Relaxed crystal structures

YCu3O4 (Pm-3n), relaxed in r2SCAN:
{"group": "Pm-3n", "cell": {"a": 5.595}, "sites": [["Y", "2a", 0, 0, 0], ["Cu", "6c", 0.25, 0, 0.5], ["O", "8e", 0.25, 0.25, 0.25]]}

TiNb3O4 (Pm-3n), relaxed in r2SCAN:
{"group": "Pm-3n", "cell": {"a": 8.356}, "sites": [["Ti", "6c", 0.25, 0, 0.5], ["Nb", "6d", 0.25, 0.5, 0], ["Nb", "12f", 0.2506, 0, 0], ["O", "24k", 0, 0.2529, 0.2498]]}

Nb3VO4 (Pm-3n), relaxed in r2SCAN:
{"group": "Pm-3n", "cell": {"a": 8.321}, "sites": [["V", "6c", 0.25, 0, 0.5], ["Nb", "6d", 0.25, 0.5, 0], ["Nb", "12f", 0.2503, 0, 0], ["O", "24k", 0, 0.2518, 0.2503]]}

LiTi3O4 (I4/mmm), relaxed in r2SCAN:
{"group": "I4/mmm", "cell": {"a": 4.214, "c": 8.281}, "sites": [["Li", "2a", 0, 0, 0], ["Ti", "2b", 0, 0, 0.5], ["Ti", "4d", 0, 0.5, 0.25], ["O", "4c", 0, 0.5, 0], ["O", "4e", 0, 0, 0.2389]]}

LiTi3O4 (Amm2), relaxed in r2SCAN:
{"group": "Amm2", "cell": {"a": 2.956, "b": 5.929, "c": 8.396}, "sites": [["Li", "2a", 0, 0, 0], ["Ti", "2a", 0, 0, 0.4831], ["Ti", "4e", 0.5, 0.2334, 0.2656], ["O", "2a", 0, 0, 0.2289], ["O", "2a", 0, 0, 0.7559], ["O", "4e", 0.5, 0.2458, 0.5125]]}

LiSc3O4 (I4/mmm), relaxed in r2SCAN:
{"group": "I4/mmm", "cell": {"a": 4.355, "c": 8.73}, "sites": [["Li", "2a", 0, 0, 0], ["Sc", "2b", 0, 0, 0.5], ["Sc", "4d", 0, 0.5, 0.25], ["O", "4c", 0, 0.5, 0], ["O", "4e", 0, 0, 0.2456]]}

MnNb3O4 (Pm-3n), relaxed in r2SCAN:
{"group": "Pm-3n", "cell": {"a": 8.371}, "sites": [["Mn", "6c", 0.25, 0, 0.5], ["Nb", "6d", 0.25, 0.5, 0], ["Nb", "12f", 0.2451, 0, 0], ["O", "24k", 0, 0.248, 0.251]]}

Ti3VO4 (Pm-3n), relaxed in r2SCAN:
{"group": "Pm-3n", "cell": {"a": 8.036}, "sites": [["V", "6c", 0.25, 0, 0.5], ["Ti", "6d", 0.25, 0.5, 0], ["Ti", "12f", 0.2593, 0, 0], ["O", "24k", 0, 0.2526, 0.2492]]}

LiV3O4 (Cmmm), relaxed in r2SCAN:
{"group": "Cmmm", "cell": {"a": 6.146, "b": 8.268, "c": 2.89}, "sites": [["Li", "2a", 0, 0, 0], ["V", "2b", 0.5, 0, 0], ["V", "4f", 0.25, 0.25, 0.5], ["O", "4h", 0.2546, 0, 0.5], ["O", "4i", 0, 0.2482, 0]]}

LiTi3O4 (C2/m), relaxed in r2SCAN:
{"group": "C2/m", "cell": {"a": 9.041, "b": 4.142, "c": 4.255, "beta": 114.16}, "sites": [["Li", "2a", 0, 0, 0], ["Ti", "2d", 0, 0.5, 0.5], ["Ti", "4i", 0.2523, 0, 0.7156], ["O", "2b", 0, 0.5, 0], ["O", "2c", 0, 0, 0.5], ["O", "4i", 0.2394, 0, 0.2095]]}

LiTi3O4 (P-31m), relaxed in r2SCAN:
{"group": "P-31m", "cell": {"a": 5.153, "c": 7.201}, "sites": [["Li", "2c", "1/3", "2/3", 0], ["Ti", "6k", 0.3088, 0, 0.332], ["O", "2d", "1/3", "2/3", 0.5], ["O", "6k", 0.6557, 0, 0.1871]]}

LiTi3O4 (C2/m), relaxed in r2SCAN:
{"group": "C2/m", "cell": {"a": 5.995, "b": 5.879, "c": 4.969, "beta": 123.87}, "sites": [["Li", "2a", 0, 0, 0], ["Ti", "2b", 0, 0.5, 0], ["Ti", "4h", 0, 0.2773, 0.5], ["O", "4e", 0.25, 0.25, 0], ["O", "4i", 0.2186, 0, 0.4791]]}

TiNb3O4 (I4/mmm), relaxed in r2SCAN:
{"group": "I4/mmm", "cell": {"a": 8.35, "c": 8.375}, "sites": [["Ti", "2a", 0, 0, 0], ["Ti", "4c", 0, 0.5, 0], ["Nb", "2b", 0, 0, 0.5], ["Nb", "16n", 0, 0.2503, 0.2487], ["O", "8f", 0.25, 0.25, 0.25], ["O", "8i", 0.2499, 0, 0], ["O", "8j", 0.2471, 0.5, 0]]}

TiNb3O4 (P-3m1), relaxed in r2SCAN:
{"group": "P-3m1", "cell": {"a": 2.84, "c": 12.348}, "sites": [["Ti", "1a", 0, 0, 0], ["Nb", "1b", 0, 0, 0.5], ["Nb", "2d", "1/3", "2/3", 0.2434], ["O", "2d", "2/3", "1/3", 0.1204], ["O", "2d", "2/3", "1/3", 0.3701]]}
